Relaxed surfaces of Ga2Te3 (Cc)

Miller indices refer to the conventional cell with roughly a = 7.3 Å, b = 12.8 Å, c = 7.3 Å, beta = 108.7°. A slab's termination, or an adsorbate's site, needn't be the most stable one. Unless it was free, the lattice is the bulk crystal's, which may come from another functional.

A (010) slab (8 Ga and 12 Te atoms), relaxed in r2SCAN+rVV10:
20
Lattice="7.2097 0 0 -2.3343 6.8435 0 0 0 24.9426" pbc="T T F"
Te 2.488 1.061 6.973
Te 4.667 4.364 7.231
Ga -1.975 6.784 7.726
Te 1.289 4.385 9.107
Ga 3.454 0.236 9.24
Ga -1.234 3.642 9.349
Te 6.009 0.989 9.543
Ga 2.359 3.412 11.349
Te 2.277 0.862 11.441
Te 4.759 4.577 11.515
Te 1.154 4.577 13.427
Te 5.882 0.862 13.502
Ga 5.964 3.412 13.594
Te 2.405 0.989 15.4
Ga 2.371 3.642 15.594
Ga 7.059 0.236 15.702
Te 4.894 4.385 15.835
Ga 1.63 6.784 17.217
Te 1.062 4.364 17.711
Te 6.093 1.061 17.97

A (110) slab (12 Ga and 18 Te atoms), relaxed in r2SCAN+rVV10 with the first 16 atoms held:
30
Lattice="7.2097 0 0 -1.1672 7.1842 0 0 0 32.1252" pbc="T T F"
Ga 4.872 2.299 11.996
Te 3.663 4.671 12.031
Te 0.058 2.956 12.96
Ga 1.224 0.579 13.147
Te 3.766 0.782 13.894
Te 5.989 6.221 14.755
Te 2.384 4.39 15.747
Ga 3.662 2.202 16.16
Te 6.204 2.716 16.738
Ga 0.1 0.297 16.971
Te 2.496 0.747 18.048
Ga 2.537 5.558 18.013
Te 4.934 6.215 18.978
Ga 6.1 3.838 19.165
Te 1.432 4.042 19.912
Te 4.822 2.297 20.773
Te 5.069 5.034 7.695
Te 1.077 3.092 8.642
Ga 3.586 3.305 8.778
Te 4.771 1.08 9.738
Ga 5.005 5.99 10.098
Te 0.252 6.691 10.697
Ga 1.221 4.219 10.961
Te 1.052 0.387 21.774
Ga 1.465 5.542 22.188
Te 3.878 6.042 22.882
Ga 4.909 3.65 22.979
Ga 1.765 2.009 23.542
Te 0.174 4.036 24.002
Te 3.889 2.138 24.876

A (021) slab (12 Ga and 18 Te atoms), relaxed in r2SCAN+rVV10 with the first 10 atoms held:
30
Lattice="7.2306 0 0 -1.2877 9.2987 0 0 0 27.5581" pbc="T T F"
Te 3.708 8.653 11.766
Ga -0.964 8.208 12.407
Te 2.543 4.995 12.502
Ga 4.906 4.32 13.198
Te 1.379 1.077 13.292
Ga 3.742 0.331 13.911
Te 6.159 6.384 14.337
Ga 1.488 5.71 14.731
Te 5.231 2.301 14.907
Te 2.78 7.77 15.793
Te 0.159 4.587 6.983
Te 6.091 0.66 7.836
Ga 2.357 4.163 8.148
Te 3.824 6.181 8.251
Ga 1.031 0.174 8.992
Ga 6.1 5.324 9.107
Te 2.572 2.128 9.783
Ga 5.145 1.414 10.142
Te 0.364 7.303 10.221
Te 6.365 3.553 11.085
Te 1.395 3.678 16.388
Ga 3.925 3.307 17.062
Te -1.058 9.096 17.09
Te 5.105 5.437 17.83
Ga 1.336 8.553 17.946
Ga 0.257 4.748 18.626
Ga 6.493 1.243 18.882
Te 3.862 1.421 18.956
Te 1.571 6.704 19.695
Te 0.364 2.865 20.445

A (13-3) slab (20 Ga and 30 Te atoms), relaxed in r2SCAN+rVV10 with the first 10 atoms held:
50
Lattice="12.5514 0 0 -4.1816 11.8972 0 0 0 22.8866" pbc="T T F"
Te 2.777 2.294 11.304
Te 2.79 8.259 11.316
Ga 9.18 0.682 11.384
Ga 4.845 0.801 11.441
Te 11.394 2.145 11.443
Ga 0.81 6.624 11.38
Ga 4.805 6.692 11.401
Te -1.487 7.997 11.411
Te 7.133 7.984 11.366
Te 7.054 2.293 11.582
Te 2.686 1.65 6.31
Te 2.839 7.934 6.577
Te 11.166 2.244 7.067
Te 6.858 2.259 7.06
Te -1.349 8.263 7.093
Te 7.053 8.293 7.135
Ga 0.661 0.884 7.629
Ga 4.727 1.047 7.639
Ga 0.778 7.027 7.726
Ga 4.928 7.066 7.732
Te 9.043 5.308 9.069
Ga 7.103 3.645 9.236
Te 4.809 11.219 9.214
Ga 10.96 3.63 9.26
Te 0.813 4.961 9.313
Te 4.74 5.012 9.327
Ga -1.36 9.585 9.304
Ga 6.836 9.678 9.321
Te 0.877 11.031 9.365
Te -3.458 11.166 9.647
Te 8.933 5.007 13.429
Ga 7.154 9.706 13.437
Ga 2.82 3.641 13.509
Te 5.071 5.117 13.528
Te 0.933 10.954 13.481
Te 4.77 10.968 13.498
Te -3.404 11.308 13.525
Ga 11.195 3.742 13.587
Ga -1.446 9.643 13.565
Te 0.777 5.323 13.726
Ga 9.23 6.977 14.933
Ga 4.971 1.081 15.111
Ga 9.165 1.091 15.138
Ga 4.664 7.156 15.113
Te 11.358 2.199 15.688
Te 2.872 2.322 15.75
Te -1.182 8.107 15.65
Te 7.04 8.243 15.677
Te 2.823 8.33 16.073
Te 7.058 2.04 16.176
